Relaxed point defects in Zr3GaO (Cmcm)

Each is one defect in a periodic cell, named by the atoms that it adds and removes. Nearby atoms may have rearranged, and its site needn't be the most stable one. Unless it was free, the lattice is the bulk crystal's, which may come from another functional.

One interstitial C atom (CGa14O14Zr42), relaxed in r2SCAN with the lattice free:
71
Lattice="0 0.0092 8.765 12.1336 5.6266 0.0056 24.2672 22.5064 0.0225" pbc="T T T"
Zr 6.94 4.093 0.422
Zr 12.139 9.704 0.418
Zr 15.609 9.704 0.418
Zr 20.809 15.347 0.434
Zr 17.363 15.358 0.423
Zr 26.008 21.034 0.418
Zr 34.653 26.611 0.435
O 26.008 19.018 0.683
Zr 13.874 11.806 2.136
Ga 5.226 2.721 2.179
Zr 8.66 6.196 2.177
Zr 12.131 6.184 2.177
Ga 10.389 8.348 2.185
Ga 13.874 8.351 2.191
Zr 17.325 11.813 2.174
Ga 19.064 13.989 2.183
Zr 19.088 17.449 2.188
Zr 22.557 17.439 2.18
Zr 27.751 23.063 2.194
Ga 32.952 25.242 2.194
Ga 15.767 14.068 2.27
Ga 24.115 19.694 2.275
Zr 6.939 4.099 3.922
Zr 12.131 9.718 3.94
Zr 15.618 9.718 3.94
Zr 20.81 15.352 3.933
Zr 26.008 21.018 3.942
Zr 17.397 15.392 3.995
Zr 34.619 26.646 4.006
O 13.874 11.225 4.329
O 8.643 5.605 4.377
O 17.34 11.214 4.363
O 22.542 16.841 4.369
O 19.105 16.858 4.388
O 24.259 22.48 4.396
O 27.757 22.48 4.396
Zr 1.741 1.447 4.794
Zr 10.399 7.08 4.805
Zr 15.6 12.697 4.776
Zr 19.062 12.706 4.826
Zr 20.82 18.333 4.831
Zr 24.282 18.324 4.781
Zr 29.483 23.959 4.822
Zr 13.874 10.567 6.542
Ga 26.008 19.73 6.455
Ga 3.487 2.782 6.555
Zr 8.662 4.986 6.568
Ga 12.128 8.408 6.56
Zr 17.329 10.608 6.558
Ga 17.328 14.065 6.573
Ga 20.811 14.065 6.571
Zr 19.087 16.24 6.579
Zr 22.553 16.234 6.564
Ga 22.554 19.691 6.578
Zr 24.276 21.875 6.581
Zr 27.74 21.875 6.581
Ga 31.205 25.318 6.582
Zr 1.741 1.43 8.306
Zr 10.393 7.067 8.322
Zr 15.554 12.698 8.332
Zr 19.065 12.705 8.314
Zr 20.817 18.332 8.32
Zr 24.328 18.325 8.338
Zr 29.489 23.947 8.339
C 13.874 11.021 8.697
O 17.321 11.221 8.747
O 8.654 5.598 8.755
O 22.561 16.847 8.753
O 19.095 16.851 8.766
O 24.262 22.483 8.768
O 27.754 22.483 8.768
